Relaxed structures from a DFT study of C on S's site beside a vacancy of S across the layer in free-standing monolayer 2H-MoS2

They can include metastable forms and reference structures, such as a clean host or a free molecule. Learned potentials proposed many of the starting structures, and made any amorphous part.

A slab (CMo36S70, charge +2), relaxed in rev-vdW-DF2:
107
Lattice="19.0201 0 0 -9.5101 16.4719 0 0 0 19" pbc="T T F"
S 3.17 1.82 7.936
S 6.348 1.828 7.941
S 9.504 1.829 7.927
S 12.654 1.832 7.909
S 15.822 1.824 7.876
S -1.594 4.604 7.877
S 4.761 4.571 7.948
S 7.92 4.579 7.931
S 11.073 4.581 7.915
S 14.231 4.595 7.902
S -3.184 7.343 7.909
S 0.004 7.302 7.941
S 3.172 7.306 7.944
S 6.336 7.323 7.936
S 9.498 7.327 7.925
S 12.664 7.337 7.915
S -4.756 10.072 7.927
S -1.58 10.063 7.933
S 1.591 10.055 7.942
S 4.757 10.065 7.939
S 7.921 10.068 7.936
S 11.089 10.068 7.931
S -6.334 12.805 7.941
S -3.167 12.811 7.938
S 0.007 12.808 7.939
S 3.183 12.812 7.942
S 6.354 12.817 7.944
S 9.517 12.808 7.947
S -7.916 15.56 7.935
S -1.583 15.554 7.938
S 1.591 15.554 7.933
S 4.774 15.563 7.941
S 1.58 4.5 7.968
S -4.761 15.56 7.954
S 7.988 15.599 7.967
Mo 17.331 2.806 9.416
Mo 3.152 0.01 9.525
Mo 6.348 0 9.512
Mo 9.516 0.002 9.502
Mo 12.686 0.014 9.495
Mo 15.87 0.032 9.504
Mo 4.774 2.744 9.518
Mo 7.931 2.749 9.503
Mo 11.088 2.752 9.489
Mo 14.239 2.756 9.463
Mo -0.018 5.459 9.504
Mo 3.161 5.478 9.516
Mo 6.342 5.493 9.508
Mo 9.503 5.498 9.495
Mo 12.66 5.502 9.478
Mo 15.828 5.508 9.463
Mo -1.594 8.224 9.495
Mo 1.588 8.22 9.51
Mo 4.756 8.234 9.51
Mo 7.922 8.237 9.504
Mo 11.085 8.238 9.495
Mo 14.256 8.239 9.489
Mo -3.169 10.975 9.502
Mo 0.004 10.974 9.506
Mo 3.175 10.979 9.51
Mo 6.342 10.981 9.51
Mo 9.509 10.977 9.508
Mo 12.68 10.974 9.503
Mo -7.915 13.71 9.517
Mo -4.751 13.72 9.512
Mo -1.58 13.724 9.507
Mo 1.594 13.727 9.506
Mo 4.771 13.732 9.51
Mo 7.932 13.74 9.516
Mo 1.666 2.678 9.552
Mo -9.409 16.434 9.551
C -0.095 1.884 9.927
S 14.244 4.588 11.034
S 3.19 1.831 11.123
S 6.364 1.829 11.079
S 9.519 1.834 11.069
S 12.679 1.848 11.059
S 15.858 1.882 11.057
S -1.626 4.543 11.057
S 1.574 4.525 11.073
S 4.768 4.579 11.08
S 7.932 4.58 11.073
S 11.089 4.583 11.059
S -3.186 7.313 11.059
S -0.013 7.299 11.065
S 3.174 7.314 11.081
S 6.342 7.324 11.078
S 9.507 7.322 11.071
S 12.671 7.323 11.059
S -4.754 10.057 11.069
S -1.585 10.053 11.069
S 1.587 10.057 11.076
S 4.756 10.066 11.081
S 7.923 10.062 11.078
S 11.094 10.058 11.073
S -6.327 12.79 11.079
S -3.162 12.803 11.076
S 0.007 12.808 11.075
S 3.179 12.815 11.076
S 6.349 12.812 11.081
S 9.514 12.798 11.08
S -7.916 15.538 11.124
S -4.751 15.555 11.081
S -1.573 15.554 11.076
S 1.597 15.564 11.069
S 4.768 15.579 11.065
S 7.964 15.591 11.073

A slab (CMo36S70, charge +1, net moment 1 μB), relaxed in rev-vdW-DF2:
107
Lattice="19.0201 0 0 -9.5101 16.4719 0 0 0 19" pbc="T T F"
S 3.129 1.838 7.942
S 6.336 1.83 7.937
S 9.51 1.828 7.937
S 12.684 1.832 7.935
S 15.889 1.84 7.939
S -1.575 4.578 7.92
S 1.572 4.561 7.932
S 4.753 4.576 7.938
S 7.923 4.572 7.932
S 11.092 4.572 7.93
S 14.262 4.581 7.932
S -3.171 7.33 7.93
S 0.001 7.31 7.947
S 3.168 7.325 7.934
S 6.338 7.319 7.93
S 9.508 7.316 7.927
S 12.679 7.321 7.927
S -4.752 10.067 7.931
S -1.583 10.068 7.939
S 1.585 10.067 7.941
S 4.752 10.066 7.933
S 7.92 10.059 7.925
S 11.098 10.058 7.924
S -6.333 12.803 7.923
S -3.169 12.816 7.939
S 0.002 12.815 7.943
S 3.174 12.817 7.941
S 6.338 12.806 7.926
S 9.511 12.796 7.921
S -7.917 15.559 7.909
S -4.768 15.566 7.946
S -1.588 15.561 7.943
S 1.592 15.561 7.943
S 4.771 15.567 7.947
S 7.931 15.568 7.917
Mo 3.141 0.004 9.511
Mo 6.333 0.007 9.51
Mo 9.512 0.003 9.509
Mo 12.69 0.01 9.509
Mo 15.878 0.01 9.514
Mo 4.747 2.738 9.503
Mo 7.923 2.745 9.505
Mo 11.096 2.746 9.504
Mo 14.273 2.744 9.498
Mo -1.593 2.8 9.505
Mo 1.588 2.778 9.516
Mo -3.174 5.501 9.495
Mo -0.005 5.465 9.512
Mo 3.166 5.497 9.501
Mo 6.34 5.491 9.5
Mo 9.509 5.489 9.499
Mo 12.676 5.493 9.497
Mo -4.757 8.237 9.499
Mo -1.588 8.235 9.506
Mo 1.587 8.234 9.509
Mo 4.755 8.236 9.502
Mo 7.925 8.232 9.496
Mo 11.092 8.232 9.495
Mo -3.172 10.983 9.505
Mo 0.001 10.982 9.51
Mo 3.173 10.983 9.506
Mo 6.342 10.98 9.498
Mo 9.51 10.971 9.49
Mo 12.679 10.978 9.496
Mo -4.763 13.726 9.504
Mo -1.586 13.73 9.51
Mo 1.589 13.731 9.511
Mo 4.768 13.728 9.505
Mo 7.926 13.721 9.486
Mo 11.098 13.715 9.484
Mo 9.527 16.414 9.476
C -0.024 1.779 10.082
S 3.132 1.848 11.077
S 6.336 1.836 11.076
S 9.511 1.834 11.075
S 12.687 1.841 11.075
S 15.889 1.856 11.077
S -1.598 4.558 11.091
S 1.588 4.551 11.087
S 4.755 4.578 11.064
S 7.925 4.577 11.07
S 11.093 4.578 11.069
S 14.261 4.582 11.061
S -3.176 7.324 11.071
S -0.002 7.311 11.072
S 3.174 7.324 11.074
S 6.342 7.321 11.069
S 9.509 7.319 11.066
S 12.676 7.321 11.066
S -4.759 10.066 11.069
S -1.587 10.067 11.075
S 1.588 10.067 11.076
S 4.76 10.067 11.071
S 7.927 10.061 11.064
S 11.093 10.061 11.063
S -6.349 12.806 11.068
S -3.176 12.814 11.074
S 0.001 12.814 11.078
S 3.179 12.815 11.075
S 6.354 12.809 11.069
S 9.512 12.8 11.051
S -7.961 15.552 11.081
S -4.771 15.559 11.071
S -1.588 15.562 11.077
S 1.592 15.563 11.077
S 4.772 15.562 11.072
S 7.968 15.561 11.077

A slab (CMo36S70), relaxed in rev-vdW-DF2:
107
Lattice="19.0201 0 0 -9.5101 16.4719 0 0 0 19" pbc="T T F"
S 3.147 1.826 7.924
S 6.34 1.826 7.931
S 9.51 1.827 7.937
S 12.679 1.826 7.928
S 15.874 1.826 7.921
S -1.569 4.557 7.922
S 1.57 4.557 7.925
S 4.755 4.576 7.93
S 7.925 4.573 7.93
S 11.094 4.573 7.929
S 14.265 4.576 7.927
S -3.167 7.323 7.929
S 0 7.305 7.946
S 3.167 7.323 7.93
S 6.338 7.322 7.93
S 9.51 7.321 7.93
S 12.682 7.323 7.929
S -4.752 10.068 7.937
S -1.583 10.064 7.944
S 1.583 10.064 7.943
S 4.751 10.068 7.937
S 7.922 10.067 7.929
S 11.098 10.067 7.929
S -6.336 12.813 7.93
S -3.171 12.814 7.944
S 0 12.811 7.947
S 3.171 12.814 7.943
S 6.336 12.813 7.929
S 9.51 12.811 7.928
S -7.932 15.579 7.924
S -4.769 15.565 7.947
S -1.588 15.556 7.944
S 1.588 15.556 7.942
S 4.769 15.565 7.944
S 7.933 15.579 7.923
Mo 3.145 0.015 9.511
Mo 6.335 0.005 9.508
Mo 9.51 0 9.508
Mo 12.686 0.005 9.506
Mo 15.876 0.015 9.508
Mo 1.592 2.749 9.489
Mo 4.753 2.739 9.491
Mo 7.922 2.745 9.501
Mo 11.099 2.745 9.5
Mo 14.268 2.74 9.487
Mo 17.429 2.749 9.485
Mo -3.164 5.491 9.488
Mo 0 5.461 9.51
Mo 3.163 5.491 9.49
Mo 6.341 5.491 9.495
Mo 9.51 5.489 9.497
Mo 12.679 5.491 9.494
Mo -4.753 8.233 9.5
Mo -1.587 8.228 9.507
Mo 1.586 8.229 9.507
Mo 4.752 8.233 9.501
Mo 7.924 8.237 9.497
Mo 11.096 8.237 9.497
Mo -6.341 10.984 9.501
Mo -3.17 10.981 9.509
Mo 0 10.978 9.513
Mo 3.17 10.981 9.508
Mo 6.341 10.985 9.5
Mo 9.51 10.98 9.494
Mo -7.921 13.732 9.49
Mo -4.762 13.729 9.508
Mo -1.588 13.728 9.513
Mo 1.588 13.728 9.512
Mo 4.762 13.729 9.506
Mo 7.921 13.732 9.489
Mo 9.51 16.462 9.488
C 0 1.829 10.171
S 6.332 1.837 11.072
S 9.511 1.834 11.07
S 12.689 1.837 11.069
S 3.133 1.856 11.077
S 15.888 1.857 11.073
S -1.589 4.529 11.074
S 1.588 4.53 11.076
S 4.752 4.574 11.054
S 7.924 4.577 11.066
S 11.097 4.577 11.065
S 14.268 4.574 11.052
S -3.171 7.309 11.071
S 0 7.303 11.071
S 3.171 7.311 11.072
S 6.341 7.319 11.065
S 9.51 7.321 11.063
S 12.679 7.319 11.065
S -4.758 10.064 11.07
S -1.587 10.06 11.077
S 1.587 10.06 11.077
S 4.758 10.064 11.07
S 7.927 10.067 11.065
S 11.093 10.066 11.065
S -6.35 12.815 11.072
S -3.176 12.813 11.077
S 0 12.812 11.079
S 3.177 12.813 11.076
S 6.349 12.816 11.07
S 9.51 12.815 11.053
S -7.966 15.575 11.076
S -4.77 15.565 11.072
S -1.589 15.561 11.077
S 1.59 15.562 11.076
S 4.77 15.566 11.069
S 7.965 15.576 11.074

A slab (CMo36S70, charge -1, net moment 1 μB), relaxed in rev-vdW-DF2:
107
Lattice="19.0201 0 0 -9.5101 16.4719 0 0 0 19" pbc="T T F"
S 3.159 1.816 7.913
S 6.344 1.822 7.923
S 9.51 1.824 7.928
S 12.677 1.824 7.925
S 15.863 1.823 7.919
S -1.58 4.531 7.931
S 1.576 4.528 7.928
S 4.75 4.567 7.929
S 7.924 4.57 7.921
S 11.096 4.571 7.923
S 14.27 4.568 7.933
S -3.166 7.316 7.922
S -0.001 7.299 7.932
S 3.164 7.315 7.919
S 6.336 7.319 7.917
S 9.51 7.321 7.917
S 12.684 7.319 7.919
S -4.751 10.068 7.921
S -1.583 10.061 7.925
S 1.583 10.061 7.924
S 4.751 10.068 7.919
S 7.922 10.071 7.911
S 11.098 10.071 7.911
S -6.334 12.822 7.912
S -3.168 12.814 7.926
S 0 12.81 7.93
S 3.169 12.814 7.925
S 6.336 12.823 7.911
S 9.511 12.826 7.908
S -7.924 15.601 7.905
S -4.76 15.564 7.935
S -1.585 15.554 7.931
S 1.586 15.555 7.931
S 4.762 15.566 7.935
S 7.931 15.603 7.908
Mo 0.006 0.03 9.463
Mo 3.162 0.012 9.503
Mo 6.343 0 9.499
Mo 12.678 0 9.5
Mo 15.859 0.014 9.503
Mo 1.634 2.729 9.514
Mo 4.764 2.73 9.489
Mo 7.925 2.741 9.493
Mo 11.094 2.741 9.494
Mo 14.254 2.731 9.494
Mo 17.38 2.74 9.527
Mo -3.164 5.492 9.494
Mo -0.001 5.464 9.5
Mo 3.162 5.488 9.489
Mo 6.34 5.49 9.486
Mo 9.509 5.49 9.486
Mo 12.679 5.491 9.489
Mo -4.752 8.236 9.488
Mo -1.586 8.23 9.493
Mo 1.585 8.23 9.491
Mo 4.751 8.235 9.485
Mo 7.923 8.241 9.48
Mo 11.096 8.241 9.481
Mo -6.341 10.991 9.482
Mo -3.168 10.982 9.491
Mo 0 10.978 9.493
Mo 3.169 10.981 9.489
Mo 6.341 10.991 9.48
Mo 9.51 10.989 9.473
Mo -7.92 13.744 9.468
Mo -4.756 13.728 9.492
Mo -1.585 13.725 9.497
Mo 1.586 13.725 9.497
Mo 4.757 13.729 9.491
Mo 7.923 13.745 9.469
Mo 0 16.467 9.498
C -0.003 1.857 10.174
S 4.754 4.573 11.049
S 6.34 7.323 11.05
S 9.509 7.327 11.047
S 7.928 10.075 11.044
S 11.091 10.075 11.044
S 9.51 12.827 11.029
S 3.165 1.84 11.089
S 6.343 1.829 11.066
S 9.509 1.829 11.062
S 12.674 1.828 11.068
S 15.85 1.836 11.095
S -1.579 4.559 11.085
S 1.578 4.55 11.078
S 7.924 4.577 11.055
S 11.093 4.577 11.056
S 14.264 4.574 11.053
S -3.171 7.319 11.062
S 0.001 7.305 11.056
S 3.17 7.315 11.058
S 12.678 7.325 11.052
S -4.76 10.07 11.052
S -1.585 10.061 11.059
S 1.587 10.06 11.058
S 4.76 10.069 11.05
S -6.352 12.823 11.051
S -3.173 12.809 11.061
S 0.001 12.806 11.063
S 3.174 12.809 11.06
S 6.353 12.823 11.05
S -7.968 15.587 11.053
S -4.76 15.557 11.063
S -1.585 15.553 11.067
S 1.585 15.553 11.067
S 4.762 15.557 11.063
S 7.969 15.589 11.053

A slab (CMo36S70, charge -2, net moment 2 μB), relaxed in rev-vdW-DF2:
107
Lattice="19.0201 0 0 -9.5101 16.4719 0 0 0 19" pbc="T T F"
S 3.135 1.827 7.918
S 6.337 1.821 7.919
S 9.51 1.824 7.923
S 12.684 1.821 7.92
S 15.885 1.827 7.918
S -1.565 4.547 7.918
S 1.564 4.547 7.918
S 4.74 4.567 7.929
S 7.921 4.57 7.919
S 11.099 4.57 7.92
S 14.279 4.567 7.93
S -3.16 7.322 7.919
S 0 7.313 7.933
S 3.16 7.323 7.919
S 6.334 7.32 7.919
S 9.51 7.321 7.919
S 12.686 7.32 7.92
S -4.75 10.069 7.923
S -1.582 10.067 7.925
S 1.582 10.068 7.925
S 4.75 10.07 7.923
S 7.923 10.072 7.92
S 11.097 10.072 7.92
S -6.334 12.819 7.919
S -3.168 12.813 7.925
S 0 12.812 7.927
S 3.168 12.814 7.925
S 6.334 12.819 7.919
S 9.51 12.828 7.93
S -7.94 15.589 7.918
S -4.762 15.561 7.933
S -1.585 15.553 7.925
S 1.586 15.554 7.925
S 4.762 15.561 7.934
S 7.94 15.589 7.919
Mo 3.163 0.004 9.5
Mo 15.857 0.004 9.501
Mo 4.754 2.729 9.486
Mo 7.922 2.739 9.487
Mo 11.098 2.739 9.487
Mo 14.265 2.729 9.488
Mo 1.615 2.763 9.517
Mo 17.405 2.763 9.518
Mo -3.156 5.498 9.487
Mo 0 5.483 9.5
Mo 3.156 5.498 9.486
Mo 6.336 5.488 9.485
Mo 9.51 5.487 9.484
Mo 12.684 5.488 9.485
Mo -4.748 8.236 9.487
Mo -1.584 8.24 9.494
Mo 1.584 8.24 9.493
Mo 4.748 8.236 9.487
Mo 7.922 8.238 9.483
Mo 11.098 8.238 9.484
Mo -6.336 10.987 9.487
Mo -3.166 10.984 9.491
Mo 0 10.983 9.494
Mo 3.166 10.984 9.491
Mo 6.336 10.987 9.487
Mo 9.51 10.986 9.485
Mo -7.911 13.735 9.487
Mo -4.751 13.726 9.494
Mo -1.584 13.726 9.494
Mo 1.584 13.726 9.494
Mo 4.751 13.726 9.494
Mo 7.911 13.735 9.487
Mo 9.51 16.438 9.518
Mo -3.167 16.468 9.493
Mo 0 16.467 9.491
Mo 3.167 16.469 9.494
C 0 1.83 10.16
S 4.746 4.571 11.044
S 7.922 4.573 11.05
S 14.273 4.571 11.045
S 6.337 7.319 11.05
S 9.51 7.321 11.047
S 7.925 10.069 11.05
S 9.51 12.821 11.044
S 3.158 1.829 11.081
S 6.337 1.828 11.059
S 9.51 1.829 11.054
S 12.683 1.828 11.06
S 15.862 1.829 11.082
S -1.577 4.566 11.082
S 1.577 4.566 11.081
S 11.097 4.573 11.05
S -3.167 7.32 11.06
S 0 7.318 11.06
S 3.167 7.32 11.059
S 12.683 7.32 11.05
S -4.754 10.067 11.054
S -1.584 10.068 11.061
S 1.584 10.067 11.061
S 4.754 10.067 11.054
S 11.096 10.07 11.05
S -6.339 12.815 11.06
S -3.168 12.811 11.061
S 0 12.811 11.061
S 3.168 12.811 11.061
S 6.339 12.815 11.06
S -7.929 15.568 11.082
S -4.757 15.558 11.06
S -1.584 15.555 11.061
S 1.584 15.555 11.061
S 4.758 15.558 11.061
S 7.929 15.568 11.082
